Relaxed surfaces of Y6ZrO12 (R-3)

Miller indices refer to the conventional cell with roughly a = 10.0 Å, c = 9.4 Å. A slab's termination, or an adsorbate's site, needn't be the most stable one. Unless it was free, the lattice is the bulk crystal's, which may come from another functional.

A (0001) slab (72 O, 36 Y and 6 Zr atoms), relaxed in RPBE:
114
Lattice="10.0325 0 0 -0.3689 17.3145 0 0 0 23.6498" pbc="T T F"
O 8.015 5.432 7.707
O 2.814 14.089 7.707
O 1.304 4.516 7.834
O 0.439 7.759 7.783
O 6.135 13.174 7.834
O 5.271 16.416 7.783
O 8.765 1.69 8.039
O 3.564 10.347 8.039
O 2.027 0.48 8.139
O 4.164 6.884 8.085
O 6.859 9.137 8.139
O 8.996 15.541 8.085
Zr 9.806 5.932 8.53
Y 2.558 8.391 8.52
Zr 4.606 14.589 8.53
Y 7.39 17.048 8.52
Y 0.729 2.367 8.643
Y 6.374 6.869 8.61
Y 5.56 11.024 8.643
Y 1.173 15.526 8.61
Y 7.431 3.404 8.903
Y 3.418 4.894 8.872
Y 2.23 12.061 8.903
Y 8.25 13.551 8.872
Y 4.228 0.612 8.955
Y 9.06 9.269 8.955
O 3.031 2.587 9.15
O 7.862 11.245 9.15
O 5.682 4.808 9.217
O 0.481 13.466 9.217
O 6.287 1.419 9.274
O 1.086 10.076 9.274
O 1.681 6.127 9.718
O 6.513 14.784 9.718
O 9.383 4.104 9.753
O 8.657 7.189 9.76
O 4.182 12.761 9.753
O 3.456 15.846 9.76
O 2.999 8.358 10.736
O 7.83 17.015 10.736
O 0.663 1.759 10.794
O 6.038 7.23 10.803
O 5.495 10.416 10.794
O 0.837 15.888 10.803
O 3.595 4.519 11.108
O 8.427 13.176 11.108
O 4.238 0.982 11.199
O 7.017 3.229 11.177
O 9.07 9.639 11.199
O 1.816 11.887 11.177
Y 6.542 1.058 11.665
Y 2.654 2.495 11.652
Y 5.686 5.103 11.655
Y 1.342 9.716 11.665
Y 7.486 11.153 11.652
Y 0.485 13.76 11.655
Zr 0 0 11.825
Zr 4.832 8.657 11.825
Y 9.179 3.554 11.995
Y 2.178 6.162 11.997
Y 8.322 7.599 11.984
Y 3.978 12.212 11.995
Y 7.01 14.819 11.997
Y 3.121 16.256 11.984
O 1.236 4.138 12.542
O 7.848 5.428 12.473
O 0.594 7.675 12.451
O 6.068 12.795 12.542
O 2.647 14.085 12.473
O 5.426 16.333 12.451
O 8.826 1.427 12.847
O 3.626 10.084 12.847
O 1.833 0.3 12.914
O 4.169 6.898 12.856
O 6.665 8.957 12.914
O 9.001 15.555 12.856
O 6.207 1.468 13.89
O 3.15 2.531 13.932
O 5.481 4.553 13.896
O 1.007 10.126 13.89
O 7.982 11.188 13.932
O 0.281 13.21 13.896
O 9.182 3.849 14.433
O 8.578 7.239 14.375
O 3.982 12.506 14.433
O 3.377 15.896 14.375
O 1.801 6.07 14.5
O 6.633 14.727 14.5
Y 7.433 5.254 14.747
Y 0.604 8.046 14.695
Y 2.232 13.911 14.747
Y 5.435 16.703 14.695
Y 1.414 3.764 14.778
Y 6.246 12.421 14.778
Y 8.49 1.788 15.04
Y 4.103 6.29 15.007
Y 3.289 10.445 15.04
Y 8.935 14.948 15.007
Y 2.274 0.267 15.13
Zr 5.058 2.726 15.12
Y 7.106 8.924 15.13
Zr -0.143 11.383 15.12
O 2.805 8.178 15.511
O 7.636 16.835 15.511
O 0.668 1.774 15.565
O 6.099 6.967 15.61
O 5.499 10.431 15.565
O 0.899 15.625 15.61
O 3.528 4.141 15.815
O 8.36 12.798 15.815
O 4.392 0.898 15.866
O 6.849 3.225 15.943
O 9.224 9.555 15.866
O 1.649 11.882 15.943

A (0001) slab with C added as an adsorbate (1 C, 72 O, 36 Y and 6 Zr atoms, net moment 0.1 μB), relaxed in RPBE with the first 70 atoms held:
115
Lattice="10.0325 0 0 -0.3689 17.3145 0 0 0 23.6498" pbc="T T F"
O 8.015 5.432 6.457
O 0.439 7.759 6.533
O 2.814 14.089 6.457
O 5.271 16.416 6.533
O 1.304 4.516 6.584
O 6.135 13.174 6.584
O 8.765 1.69 6.789
O 4.164 6.884 6.835
O 3.564 10.347 6.789
O 8.996 15.541 6.835
O 2.027 0.48 6.889
O 6.859 9.137 6.889
Zr 9.806 5.932 7.28
Y 2.558 8.391 7.27
Zr 4.606 14.589 7.28
Y 7.39 17.048 7.27
Y 0.729 2.367 7.393
Y 6.374 6.869 7.36
Y 5.56 11.024 7.393
Y 1.173 15.526 7.36
Y 3.418 4.894 7.622
Y 8.25 13.551 7.622
Y 4.228 0.612 7.705
Y 7.431 3.404 7.653
Y 9.06 9.269 7.705
Y 2.23 12.061 7.653
O 3.031 2.587 7.9
O 7.862 11.245 7.9
O 6.287 1.419 8.024
O 5.682 4.808 7.967
O 1.086 10.076 8.024
O 0.481 13.466 7.967
O 9.383 4.104 8.503
O 1.681 6.127 8.468
O 8.657 7.189 8.51
O 4.182 12.761 8.503
O 6.513 14.784 8.468
O 3.456 15.846 8.51
O 0.663 1.759 9.544
O 2.999 8.358 9.486
O 5.495 10.416 9.544
O 7.83 17.015 9.486
O 6.038 7.23 9.553
O 0.837 15.888 9.553
O 4.238 0.982 9.949
O 7.017 3.229 9.927
O 3.595 4.519 9.858
O 9.07 9.639 9.949
O 1.816 11.887 9.927
O 8.427 13.176 9.858
Y 6.542 1.058 10.415
Y 2.654 2.495 10.402
Y 5.686 5.103 10.405
Y 1.342 9.716 10.415
Y 7.486 11.153 10.402
Y 0.485 13.76 10.405
Zr 0 0 10.575
Zr 4.832 8.657 10.575
Y 9.179 3.554 10.745
Y 2.178 6.162 10.747
Y 8.322 7.599 10.734
Y 3.978 12.212 10.745
Y 7.01 14.819 10.747
Y 3.121 16.256 10.734
O 7.848 5.428 11.223
O 0.594 7.675 11.201
O 2.647 14.085 11.223
O 5.426 16.333 11.201
O 1.236 4.138 11.292
O 6.068 12.795 11.292
O 8.833 1.435 11.612
O 3.668 10.124 11.648
O 8.996 15.6 11.636
O 1.835 0.284 11.653
O 4.105 6.946 11.663
O 6.646 8.885 11.669
O 6.183 1.522 12.618
O 3.198 2.512 12.628
O 0.26 13.186 12.584
O 5.498 4.741 12.728
O 1.11 10.045 12.721
O 7.848 11.148 12.755
O 9.252 3.884 13.156
O 6.667 14.77 13.151
O 3.424 15.937 13.15
O 8.473 7.297 13.295
O 4.064 12.523 13.347
Y 7.59 5.168 13.406
O 1.832 6.162 13.399
Y 0.517 7.992 13.413
Y 1.491 3.773 13.519
Y 6.331 12.713 13.459
Y 2.205 14.016 13.489
Y 5.518 16.758 13.464
Y 3.991 6.121 13.747
Y 8.536 1.791 13.835
Y 7.381 9.177 13.751
Y 2.992 10.683 13.756
Y 2.322 0.329 13.855
Zr 5.019 2.766 13.901
Zr 9.701 11.67 13.937
Y 8.83 15.187 13.852
O 0.73 1.817 14.322
O 0.919 15.696 14.317
O 7.639 17.03 14.351
O 6.884 3.289 14.646
O 3.563 4.163 14.637
O 9.292 9.693 14.637
O 4.431 0.96 14.655
O 1.551 12.066 14.689
O 8.386 13.033 14.688
O 5.608 7.676 14.771
O 3.496 8.471 14.763
C 4.778 8.685 14.8
O 5.242 9.904 14.753

A (0001) slab with H added as an adsorbate (1 H, 72 O, 36 Y and 6 Zr atoms, net moment 1 μB), relaxed in r2SCAN with the first 58 atoms held:
115
Lattice="9.8589 0 0 -0.4945 17.2094 0 0 0 23.4835" pbc="T T F"
O 0.544 1.873 6.477
O 6.025 7.187 6.46
O 2.763 8.158 6.502
O 5.227 10.478 6.477
O 0.848 15.792 6.46
O 7.445 16.763 6.502
O 4.175 0.989 6.815
O 8.857 9.594 6.815
O 6.826 3.297 6.886
O 3.395 4.447 6.873
O 1.65 11.901 6.886
O 8.077 13.052 6.873
Zr 9.857 0.006 7.208
Zr 4.68 8.611 7.208
Y 6.374 1 7.328
Y 2.549 2.347 7.342
Y 5.525 5.199 7.335
Y 1.197 9.604 7.328
Y 7.232 10.951 7.342
Y 0.349 13.803 7.335
Y 8.002 7.646 7.534
Y 2.825 16.251 7.534
Y 9.041 3.347 7.581
Y 3.865 11.952 7.581
Y 2.22 6.31 7.669
Y 6.902 14.915 7.669
O 7.768 5.298 7.831
O 2.592 13.903 7.831
O 1.273 4.252 8.018
O 0.426 7.568 8.043
O 5.955 12.856 8.018
O 5.108 16.173 8.043
O 1.762 0.371 8.438
O 8.611 1.348 8.401
O 4.213 6.853 8.443
O 6.445 8.976 8.438
O 3.434 9.953 8.401
O 8.895 15.458 8.443
O 6.07 1.403 9.474
O 3.051 2.519 9.529
O 5.484 4.608 9.493
O 0.894 10.007 9.474
O 7.733 11.123 9.529
O 0.308 13.213 9.493
O 9.113 3.759 9.798
O 8.26 7.258 9.804
O 3.937 12.364 9.798
O 3.083 15.863 9.804
O 1.907 6.138 9.983
O 6.59 14.742 9.983
Y 1.471 3.904 10.43
Y 7.509 5.149 10.358
Y 0.461 7.969 10.365
Y 6.153 12.509 10.43
Y 2.332 13.754 10.358
Y 5.143 16.574 10.365
Zr 4.894 2.822 10.492
Zr -0.282 11.427 10.492
Y 2.282 0.505 10.627
Y 8.315 1.746 10.552
Y 4.142 6.273 10.612
Y 3.144 10.344 10.557
Y 8.842 14.896 10.614
Y 6.949 9.078 10.653
O 2.691 8.119 11.005
O 7.389 16.722 10.993
O 6.202 6.958 11.126
O 0.676 1.887 11.187
O 5.36 10.497 11.184
O 1.054 15.596 11.165
O 4.308 1.033 11.491
O 6.735 3.129 11.454
O 3.709 4.234 11.507
O 8.973 9.669 11.509
O 1.567 11.732 11.456
O 8.426 12.852 11.531
O 8.025 5.284 12.541
O 0.369 7.418 12.548
O 2.883 13.875 12.538
O 5.093 15.993 12.533
O 1.169 4.301 12.583
O 5.927 12.852 12.616
O 4.16 6.682 12.926
O 8.894 15.339 12.935
O 8.517 1.413 12.959
O 3.347 10 12.984
O 6.714 8.901 13.097
O 2.033 0.353 13.155
Y 2.377 7.951 13.314
Y 7.078 16.574 13.305
Y 0.745 2.304 13.405
Y 6.446 6.638 13.405
Y 5.449 10.833 13.392
Y 1.323 15.225 13.441
Y 4.272 0.449 13.649
Y 7.225 3.319 13.641
Y 8.879 9.018 13.634
Y 2.083 11.91 13.638
Y 3.408 4.657 13.651
Y 8.129 13.346 13.656
Zr -0.082 5.641 13.782
Zr 4.638 14.231 13.773
O 6.392 1.208 14.103
O 2.962 2.348 14.104
O 1.181 9.82 14.126
O 5.593 4.657 14.158
O 0.474 13.298 14.175
O 9.238 3.778 14.512
O 1.832 6.106 14.482
O 8.43 7.057 14.54
O 7.707 11.138 14.475
O 4.094 12.362 14.503
O 6.544 14.729 14.485
O 3.297 15.658 14.523
H 7.755 11.164 15.436

A (0001) slab (72 O, 36 Y and 6 Zr atoms), relaxed in r2SCAN with the first 58 atoms held:
114
Lattice="9.8589 0 0 -0.4945 17.2094 0 0 0 23.4835" pbc="T T F"
O 0.544 1.873 6.477
O 6.025 7.187 6.46
O 2.763 8.158 6.502
O 5.227 10.478 6.477
O 0.848 15.792 6.46
O 7.445 16.763 6.502
O 4.175 0.989 6.815
O 8.857 9.594 6.815
O 6.826 3.297 6.886
O 3.395 4.447 6.873
O 1.65 11.901 6.886
O 8.077 13.052 6.873
Zr 9.857 0.006 7.208
Zr 4.68 8.611 7.208
Y 6.374 1 7.328
Y 2.549 2.347 7.342
Y 5.525 5.199 7.335
Y 1.197 9.604 7.328
Y 7.232 10.951 7.342
Y 0.349 13.803 7.335
Y 8.002 7.646 7.534
Y 2.825 16.251 7.534
Y 9.041 3.347 7.581
Y 3.865 11.952 7.581
Y 2.22 6.31 7.669
Y 6.902 14.915 7.669
O 7.768 5.298 7.831
O 2.592 13.903 7.831
O 1.273 4.252 8.018
O 0.426 7.568 8.043
O 5.955 12.856 8.018
O 5.108 16.173 8.043
O 1.762 0.371 8.438
O 8.611 1.348 8.401
O 4.213 6.853 8.443
O 6.445 8.976 8.438
O 3.434 9.953 8.401
O 8.895 15.458 8.443
O 6.07 1.403 9.474
O 3.051 2.519 9.529
O 5.484 4.608 9.493
O 0.894 10.007 9.474
O 7.733 11.123 9.529
O 0.308 13.213 9.493
O 9.113 3.759 9.798
O 8.26 7.258 9.804
O 3.937 12.364 9.798
O 3.083 15.863 9.804
O 1.907 6.138 9.983
O 6.59 14.742 9.983
Y 1.471 3.904 10.43
Y 7.509 5.149 10.358
Y 0.461 7.969 10.365
Y 6.153 12.509 10.43
Y 2.332 13.754 10.358
Y 5.143 16.574 10.365
Zr 4.894 2.822 10.492
Zr -0.282 11.427 10.492
Y 2.279 0.496 10.628
Y 8.316 1.74 10.553
Y 4.15 6.28 10.618
Y 6.961 9.102 10.626
Y 3.14 10.344 10.554
Y 8.832 14.885 10.618
O 2.704 8.111 11.002
O 7.386 16.716 11.001
O 0.673 1.886 11.185
O 6.212 6.993 11.176
O 5.356 10.49 11.185
O 1.035 15.595 11.177
O 4.304 1.036 11.491
O 6.737 3.125 11.455
O 3.717 4.241 11.509
O 8.985 9.639 11.489
O 1.56 11.73 11.456
O 8.398 12.846 11.508
O 8.025 5.274 12.544
O 0.399 7.397 12.541
O 2.849 13.878 12.546
O 5.081 16 12.542
O 1.177 4.296 12.582
O 5.861 12.899 12.583
O 4.185 6.68 12.94
O 8.867 15.285 12.938
O 8.514 1.392 12.967
O 3.336 9.997 12.967
O 2.019 0.344 13.147
O 6.702 8.951 13.153
Y 2.393 7.938 13.314
Y 7.075 16.542 13.314
Y 0.746 2.297 13.402
Y 6.469 6.606 13.448
Y 5.429 10.898 13.403
Y 1.291 15.207 13.449
Y 4.263 0.444 13.648
Y 7.237 3.3 13.642
Y 8.945 9.049 13.648
Y 2.062 11.903 13.643
Y 3.413 4.644 13.654
Y 8.095 13.248 13.653
Zr -0.068 5.638 13.776
Zr 4.614 14.242 13.778
O 6.392 1.197 14.112
O 2.96 2.346 14.1
O 1.215 9.802 14.114
O 7.642 10.947 14.099
O 5.612 4.658 14.168
O 0.436 13.259 14.168
O 9.243 3.771 14.506
O 1.847 6.091 14.482
O 8.446 7.061 14.524
O 4.068 12.375 14.507
O 6.53 14.693 14.483
O 3.268 15.665 14.525

A (0001) slab (72 O, 36 Y and 6 Zr atoms), relaxed in HSE06+D4 with the first 58 atoms held:
114
Lattice="9.8589 0 0 -0.4945 17.2094 0 0 0 23.4835" pbc="T T F"
O 0.544 1.873 6.477
O 6.025 7.187 6.46
O 2.763 8.158 6.502
O 5.227 10.478 6.477
O 0.848 15.792 6.46
O 7.445 16.763 6.502
O 4.175 0.989 6.815
O 8.857 9.594 6.815
O 6.826 3.297 6.886
O 3.395 4.447 6.873
O 1.65 11.901 6.886
O 8.077 13.052 6.873
Zr 9.857 0.006 7.208
Zr 4.68 8.611 7.208
Y 6.374 1 7.328
Y 2.549 2.347 7.342
Y 5.525 5.199 7.335
Y 1.197 9.604 7.328
Y 7.232 10.951 7.342
Y 0.349 13.803 7.335
Y 8.002 7.646 7.534
Y 2.825 16.251 7.534
Y 9.041 3.347 7.581
Y 3.865 11.952 7.581
Y 2.22 6.31 7.669
Y 6.902 14.915 7.669
O 7.768 5.298 7.831
O 2.592 13.903 7.831
O 1.273 4.252 8.018
O 0.426 7.568 8.043
O 5.955 12.856 8.018
O 5.108 16.173 8.043
O 1.762 0.371 8.438
O 8.611 1.348 8.401
O 4.213 6.853 8.443
O 6.445 8.976 8.438
O 3.434 9.953 8.401
O 8.895 15.458 8.443
O 6.07 1.403 9.474
O 3.051 2.519 9.529
O 5.484 4.608 9.493
O 0.894 10.007 9.474
O 7.733 11.123 9.529
O 0.308 13.213 9.493
O 9.113 3.759 9.798
O 8.26 7.258 9.804
O 3.937 12.364 9.798
O 3.083 15.863 9.804
O 1.907 6.138 9.983
O 6.59 14.742 9.983
Y 1.471 3.904 10.43
Y 7.509 5.149 10.358
Y 0.461 7.969 10.365
Y 6.153 12.509 10.43
Y 2.332 13.754 10.358
Y 5.143 16.574 10.365
Zr 4.894 2.822 10.492
Zr -0.282 11.427 10.492
Y 8.313 1.749 10.536
Y 3.136 10.353 10.536
Y 2.276 0.544 10.609
Y 4.175 6.281 10.591
Y 6.958 9.149 10.609
Y 8.857 14.885 10.591
O 2.69 8.079 10.947
O 7.372 16.684 10.947
O 6.282 7.007 11.079
O 1.106 15.612 11.079
O 0.673 1.898 11.163
O 5.355 10.503 11.163
O 6.73 3.135 11.431
O 1.553 11.74 11.431
O 4.31 1.042 11.468
O 3.719 4.244 11.481
O 8.992 9.646 11.468
O 8.401 12.849 11.481
O 8.031 5.282 12.511
O 0.402 7.404 12.513
O 2.854 13.886 12.511
O 5.085 16.009 12.513
O 1.178 4.291 12.56
O 5.86 12.896 12.56
O 8.473 1.4 12.944
O 4.196 6.687 12.874
O 3.296 10.004 12.944
O 8.879 15.291 12.874
O 2.038 0.369 13.109
O 6.72 8.974 13.109
Y 2.412 7.929 13.256
Y 7.095 16.534 13.256
Y 0.72 2.286 13.354
Y 6.474 6.621 13.385
Y 5.403 10.891 13.354
Y 1.298 15.225 13.385
Y 4.252 0.426 13.599
Y 7.244 3.325 13.597
Y 3.425 4.683 13.6
Y 8.934 9.031 13.599
Y 2.068 11.93 13.597
Y 8.107 13.287 13.6
Zr -0.059 5.638 13.73
Zr 4.623 14.242 13.73
O 6.412 1.205 14.078
O 2.952 2.324 14.074
O 5.618 4.678 14.102
O 1.235 9.81 14.078
O 7.634 10.928 14.074
O 0.441 13.283 14.102
O 1.848 6.098 14.422
O 6.53 14.703 14.422
O 9.243 3.786 14.453
O 8.443 7.058 14.462
O 4.067 12.391 14.453
O 3.266 15.663 14.462

A (0001) slab with H added as an adsorbate (1 H, 72 O, 36 Y and 6 Zr atoms, net moment 1 μB), relaxed in HSE06+D4 with the first 58 atoms held:
115
Lattice="9.8589 0 0 -0.4945 17.2094 0 0 0 23.4835" pbc="T T F"
O 0.544 1.873 6.477
O 6.025 7.187 6.46
O 2.763 8.158 6.502
O 5.227 10.478 6.477
O 0.848 15.792 6.46
O 7.445 16.763 6.502
O 4.175 0.989 6.815
O 8.857 9.594 6.815
O 6.826 3.297 6.886
O 3.395 4.447 6.873
O 1.65 11.901 6.886
O 8.077 13.052 6.873
Zr 9.857 0.006 7.208
Zr 4.68 8.611 7.208
Y 6.374 1 7.328
Y 2.549 2.347 7.342
Y 5.525 5.199 7.335
Y 1.197 9.604 7.328
Y 7.232 10.951 7.342
Y 0.349 13.803 7.335
Y 8.002 7.646 7.534
Y 2.825 16.251 7.534
Y 9.041 3.347 7.581
Y 3.865 11.952 7.581
Y 2.22 6.31 7.669
Y 6.902 14.915 7.669
O 7.768 5.298 7.831
O 2.592 13.903 7.831
O 1.273 4.252 8.018
O 0.426 7.568 8.043
O 5.955 12.856 8.018
O 5.108 16.173 8.043
O 1.762 0.371 8.438
O 8.611 1.348 8.401
O 4.213 6.853 8.443
O 6.445 8.976 8.438
O 3.434 9.953 8.401
O 8.895 15.458 8.443
O 6.07 1.403 9.474
O 3.051 2.519 9.529
O 5.484 4.608 9.493
O 0.894 10.007 9.474
O 7.733 11.123 9.529
O 0.308 13.213 9.493
O 9.113 3.759 9.798
O 8.26 7.258 9.804
O 3.937 12.364 9.798
O 3.083 15.863 9.804
O 1.907 6.138 9.983
O 6.59 14.742 9.983
Y 1.471 3.904 10.43
Y 7.509 5.149 10.358
Y 0.461 7.969 10.365
Y 6.153 12.509 10.43
Y 2.332 13.754 10.358
Y 5.143 16.574 10.365
Zr 4.894 2.822 10.492
Zr -0.282 11.427 10.492
Y 8.313 1.754 10.535
Y 3.141 10.354 10.542
Y 2.278 0.548 10.61
Y 4.167 6.273 10.585
Y 6.945 9.126 10.625
Y 8.864 14.892 10.589
O 7.375 16.688 10.94
O 6.268 6.979 11.034
O 2.678 8.085 10.95
O 1.117 15.611 11.076
O 0.675 1.899 11.165
O 5.361 10.509 11.157
O 6.729 3.139 11.43
O 1.558 11.74 11.434
O 4.313 1.04 11.468
O 3.711 4.239 11.479
O 8.973 9.675 11.488
O 8.426 12.852 11.503
O 8.03 5.294 12.507
O 0.376 7.434 12.521
O 2.885 13.883 12.505
O 5.096 16.003 12.506
O 1.168 4.298 12.559
O 5.912 12.855 12.582
O 8.474 1.417 12.94
O 4.17 6.687 12.864
O 8.904 15.339 12.871
O 3.309 10.011 12.953
O 2.049 0.375 13.113
O 6.708 8.901 13.057
Y 7.099 16.559 13.248
Y 6.449 6.65 13.346
Y 2.401 7.945 13.257
Y 5.421 10.831 13.34
Y 0.719 2.295 13.355
Y 1.326 15.242 13.38
Y 4.263 0.43 13.6
Y 7.233 3.345 13.597
Y 3.416 4.691 13.598
Y 8.859 9.011 13.586
Y 2.092 11.937 13.596
Y 8.141 13.359 13.611
Zr -0.073 5.646 13.734
Zr 4.646 14.231 13.725
O 6.415 1.215 14.068
O 2.952 2.326 14.078
O 5.594 4.674 14.094
O 1.196 9.831 14.114
O 0.481 13.319 14.112
O 1.833 6.115 14.42
O 7.712 11.142 14.412
O 6.545 14.73 14.423
O 9.237 3.797 14.457
O 8.429 7.058 14.477
O 4.095 12.379 14.451
O 3.295 15.658 14.461
H 7.744 11.172 15.372

A (0001) slab with H added as an adsorbate (1 H, 72 O, 36 Y and 6 Zr atoms, net moment 2.5 μB), relaxed in RPBE with the first 70 atoms held:
115
Lattice="10.0325 0 0 -0.3689 17.3145 0 0 0 23.6498" pbc="T T F"
O 8.015 5.432 6.457
O 0.439 7.759 6.533
O 2.814 14.089 6.457
O 5.271 16.416 6.533
O 1.304 4.516 6.584
O 6.135 13.174 6.584
O 8.765 1.69 6.789
O 4.164 6.884 6.835
O 3.564 10.347 6.789
O 8.996 15.541 6.835
O 2.027 0.48 6.889
O 6.859 9.137 6.889
Zr 9.806 5.932 7.28
Y 2.558 8.391 7.27
Zr 4.606 14.589 7.28
Y 7.39 17.048 7.27
Y 0.729 2.367 7.393
Y 6.374 6.869 7.36
Y 5.56 11.024 7.393
Y 1.173 15.526 7.36
Y 3.418 4.894 7.622
Y 8.25 13.551 7.622
Y 4.228 0.612 7.705
Y 7.431 3.404 7.653
Y 9.06 9.269 7.705
Y 2.23 12.061 7.653
O 3.031 2.587 7.9
O 7.862 11.245 7.9
O 6.287 1.419 8.024
O 5.682 4.808 7.967
O 1.086 10.076 8.024
O 0.481 13.466 7.967
O 9.383 4.104 8.503
O 1.681 6.127 8.468
O 8.657 7.189 8.51
O 4.182 12.761 8.503
O 6.513 14.784 8.468
O 3.456 15.846 8.51
O 0.663 1.759 9.544
O 2.999 8.358 9.486
O 5.495 10.416 9.544
O 7.83 17.015 9.486
O 6.038 7.23 9.553
O 0.837 15.888 9.553
O 4.238 0.982 9.949
O 7.017 3.229 9.927
O 3.595 4.519 9.858
O 9.07 9.639 9.949
O 1.816 11.887 9.927
O 8.427 13.176 9.858
Y 6.542 1.058 10.415
Y 2.654 2.495 10.402
Y 5.686 5.103 10.405
Y 1.342 9.716 10.415
Y 7.486 11.153 10.402
Y 0.485 13.76 10.405
Zr 0 0 10.575
Zr 4.832 8.657 10.575
Y 9.179 3.554 10.745
Y 2.178 6.162 10.747
Y 8.322 7.599 10.734
Y 3.978 12.212 10.745
Y 7.01 14.819 10.747
Y 3.121 16.256 10.734
O 7.848 5.428 11.223
O 0.594 7.675 11.201
O 2.647 14.085 11.223
O 5.426 16.333 11.201
O 1.236 4.138 11.292
O 6.068 12.795 11.292
O 8.842 1.414 11.598
O 4.151 6.904 11.631
O 3.646 10.08 11.622
O 9.015 15.57 11.61
O 1.895 0.437 11.677
O 6.655 8.938 11.674
O 6.249 1.45 12.644
O 0.283 13.216 12.642
O 5.486 4.561 12.741
O 1.058 10.096 12.672
O 8.008 11.181 12.673
O 3.199 2.913 13.09
O 9.092 3.838 13.141
O 3.359 15.922 13.112
O 8.593 7.254 13.162
O 4.006 12.574 13.198
O 6.654 14.717 13.237
O 1.836 6.064 13.357
Y 5.43 16.646 13.435
Y 1.193 3.926 13.503
Y 7.45 5.313 13.487
Y 0.601 8.013 13.454
Y 6.27 12.423 13.528
Y 2.233 13.942 13.49
Y 4.121 6.211 13.674
Y 8.553 1.731 13.804
Y 3.306 10.563 13.795
Y 8.946 14.938 13.761
Y 2.265 0.269 13.911
Y 7.104 8.92 13.89
Zr -0.13 11.374 13.872
Zr 5.275 2.623 13.95
O 0.665 1.798 14.311
O 5.522 10.463 14.325
O 7.637 16.807 14.273
O 3.394 3.764 14.35
O 6.035 6.977 14.365
O 0.889 15.655 14.366
O 4.452 0.87 14.631
O 2.83 8.38 14.63
O 9.238 9.564 14.636
O 8.38 12.794 14.572
O 1.65 11.925 14.698
O 6.954 3.164 14.816
H 2.898 8.358 15.598

A (0001) slab (72 O, 36 Y and 6 Zr atoms, net moment 1.3 μB), relaxed in RPBE with the first 70 atoms held:
114
Lattice="10.0325 0 0 -0.3689 17.3145 0 0 0 23.6498" pbc="T T F"
O 8.015 5.432 6.457
O 0.439 7.759 6.533
O 2.814 14.089 6.457
O 5.271 16.416 6.533
O 1.304 4.516 6.584
O 6.135 13.174 6.584
O 8.765 1.69 6.789
O 4.164 6.884 6.835
O 3.564 10.347 6.789
O 8.996 15.541 6.835
O 2.027 0.48 6.889
O 6.859 9.137 6.889
Zr 9.806 5.932 7.28
Y 2.558 8.391 7.27
Zr 4.606 14.589 7.28
Y 7.39 17.048 7.27
Y 0.729 2.367 7.393
Y 6.374 6.869 7.36
Y 5.56 11.024 7.393
Y 1.173 15.526 7.36
Y 3.418 4.894 7.622
Y 8.25 13.551 7.622
Y 4.228 0.612 7.705
Y 7.431 3.404 7.653
Y 9.06 9.269 7.705
Y 2.23 12.061 7.653
O 3.031 2.587 7.9
O 7.862 11.245 7.9
O 6.287 1.419 8.024
O 5.682 4.808 7.967
O 1.086 10.076 8.024
O 0.481 13.466 7.967
O 9.383 4.104 8.503
O 1.681 6.127 8.468
O 8.657 7.189 8.51
O 4.182 12.761 8.503
O 6.513 14.784 8.468
O 3.456 15.846 8.51
O 0.663 1.759 9.544
O 2.999 8.358 9.486
O 5.495 10.416 9.544
O 7.83 17.015 9.486
O 6.038 7.23 9.553
O 0.837 15.888 9.553
O 4.238 0.982 9.949
O 7.017 3.229 9.927
O 3.595 4.519 9.858
O 9.07 9.639 9.949
O 1.816 11.887 9.927
O 8.427 13.176 9.858
Y 6.542 1.058 10.415
Y 2.654 2.495 10.402
Y 5.686 5.103 10.405
Y 1.342 9.716 10.415
Y 7.486 11.153 10.402
Y 0.485 13.76 10.405
Zr 0 0 10.575
Zr 4.832 8.657 10.575
Y 9.179 3.554 10.745
Y 2.178 6.162 10.747
Y 8.322 7.599 10.734
Y 3.978 12.212 10.745
Y 7.01 14.819 10.747
Y 3.121 16.256 10.734
O 7.848 5.428 11.223
O 0.594 7.675 11.201
O 2.647 14.085 11.223
O 5.426 16.333 11.201
O 1.236 4.138 11.292
O 6.068 12.795 11.292
O 8.843 1.414 11.596
O 4.162 6.88 11.61
O 3.636 10.082 11.6
O 9.011 15.572 11.611
O 1.894 0.426 11.678
O 6.654 8.942 11.671
O 6.262 1.45 12.646
O 1.009 10.136 12.638
O 0.275 13.224 12.65
O 5.495 4.537 12.749
O 7.982 11.17 12.685
O 3.18 2.872 13.076
O 9.088 3.832 13.143
O 8.589 7.259 13.144
O 3.364 15.905 13.117
O 3.988 12.523 13.184
O 6.642 14.706 13.228
O 1.794 6.058 13.417
Y 5.432 16.645 13.437
Y 1.181 3.883 13.524
Y 7.444 5.311 13.488
Y 0.608 8.068 13.458
Y 6.257 12.412 13.529
Y 2.229 13.923 13.494
Y 4.105 6.378 13.717
Y 8.534 1.722 13.801
Y 3.298 10.467 13.799
Y 8.94 14.939 13.762
Y 2.277 0.252 13.908
Zr 5.281 2.647 13.932
Y 7.125 8.94 13.887
Zr -0.134 11.389 13.877
O 2.858 8.241 14.247
O 0.664 1.802 14.306
O 3.371 3.709 14.335
O 5.505 10.443 14.325
O 7.635 16.809 14.275
O 6.072 6.995 14.367
O 0.888 15.646 14.367
O 4.449 0.867 14.609
O 9.246 9.567 14.636
O 8.363 12.797 14.571
O 1.653 11.902 14.696
O 6.955 3.157 14.821
